Relaxed point defects in NbNi9Sn2 (P4/mmm)

Each is one defect in a periodic cell, named by the atoms that it adds and removes. Nearby atoms may have rearranged, and its site needn't be the most stable one. Unless it was free, the lattice is the bulk crystal's, which may come from another functional.

One interstitial S atom (Nb8Ni72SSn16), relaxed in r2SCAN with the lattice free:
97
Lattice="-7.3849 -7.3849 0 7.3849 0 -11.0556 14.7699 -14.7698 -22.1111" pbc="T T T"
Ni 14.765 -20.346 -31.402
Ni 16.614 -18.498 -31.383
Ni 18.47 -16.642 -31.383
Ni 20.318 -14.793 -31.402
Ni 16.614 -16.642 -29.553
Ni 12.921 -20.334 -29.525
Sn 14.733 -18.523 -29.519
Sn 18.495 -14.761 -29.519
Ni 14.534 -16.642 -27.712
Ni 16.614 -14.562 -27.712
Ni 11.108 -20.318 -27.625
Ni 12.905 -18.521 -27.625
Sn 11.074 -18.487 -25.775
Ni 12.912 -16.642 -25.723
Sn 14.745 -14.773 -25.739
Ni 16.614 -12.94 -25.723
Ni 9.229 -18.475 -23.86
Ni 11.062 -16.642 -23.86
Ni 12.9 -14.791 -23.843
Ni 14.763 -12.928 -23.843
Nb 7.387 -18.483 -22.091
Ni 9.229 -16.642 -22.082
Nb 7.387 -14.8 -22.091
Nb 11.071 -14.8 -22.091
Ni 9.229 -12.973 -22.075
Ni 12.921 -12.949 -22.094
Nb 11.079 -11.107 -22.098
Ni 12.945 -9.257 -22.075
Ni 9.229 -11.078 -20.356
Ni 11.05 -9.257 -20.356
Ni 7.373 -16.642 -20.327
Ni 9.229 -14.786 -20.327
Ni 7.38 -12.937 -20.346
Ni 11.078 -12.937 -20.346
Ni 12.91 -11.106 -20.346
Ni 12.91 -7.408 -20.346
Ni 5.486 -16.642 -18.516
Sn 7.348 -14.761 -18.463
Ni 5.537 -12.949 -18.47
Ni 9.229 -12.898 -18.516
Sn 7.385 -11.101 -18.425
Sn 11.073 -11.101 -18.425
Ni 9.229 -9.257 -18.444
Sn 11.073 -7.413 -18.425
Ni 3.69 -16.642 -16.574
Ni 5.52 -14.763 -16.57
Ni 3.723 -12.965 -16.57
Ni 7.35 -12.933 -16.57
Ni 5.553 -11.136 -16.57
Ni 9.229 -11.103 -16.574
Ni 7.383 -9.257 -16.574
Ni 9.229 -7.411 -16.574
Sn 3.689 -14.797 -14.72
Ni 5.537 -12.949 -14.667
Sn 3.713 -11.126 -14.684
Sn 7.384 -11.102 -14.72
Ni 5.546 -9.257 -14.667
Ni 9.229 -9.257 -14.714
Sn 7.384 -7.412 -14.72
Ni 9.229 -5.574 -14.667
Ni 1.844 -14.809 -12.805
Ni 3.695 -12.971 -12.787
Ni 1.844 -11.203 -12.76
Ni 5.558 -11.108 -12.787
Ni 3.791 -9.257 -12.76
Ni 7.396 -9.257 -12.805
Ni 5.558 -7.406 -12.787
Ni 7.378 -5.586 -12.787
Ni 1.844 -9.257 -11.105
Nb -0.006 -11.107 -11.042
Nb -0.006 -7.407 -11.042
Nb 3.694 -7.407 -11.042
Ni 5.537 -5.564 -11.039
Ni 1.844 -5.541 -11.02
Nb 3.686 -3.714 -11.036
Ni 5.513 -1.872 -11.02
Ni 0.023 -9.257 -9.301
Ni 1.844 -7.436 -9.301
Ni 3.693 -5.576 -9.291
Ni 5.548 -3.721 -9.291
Ni -1.797 -9.257 -7.46
Ni 1.844 -5.615 -7.46
Sn 0 -7.413 -7.37
Sn 3.725 -3.753 -7.408
Ni -3.461 -9.257 -5.601
Ni 1.844 -3.952 -5.601
Ni -1.832 -7.378 -5.514
Ni -0.035 -5.581 -5.514
S 1.844 -1.872 -5.229
Sn -3.672 -7.388 -3.628
Ni -1.848 -5.564 -3.611
Sn -0.025 -3.741 -3.628
Ni 1.844 -1.872 -3.136
Ni -5.541 -7.31 -1.704
Ni -3.69 -5.543 -1.731
Ni -1.87 -3.723 -1.731
Ni -0.102 -1.872 -1.704
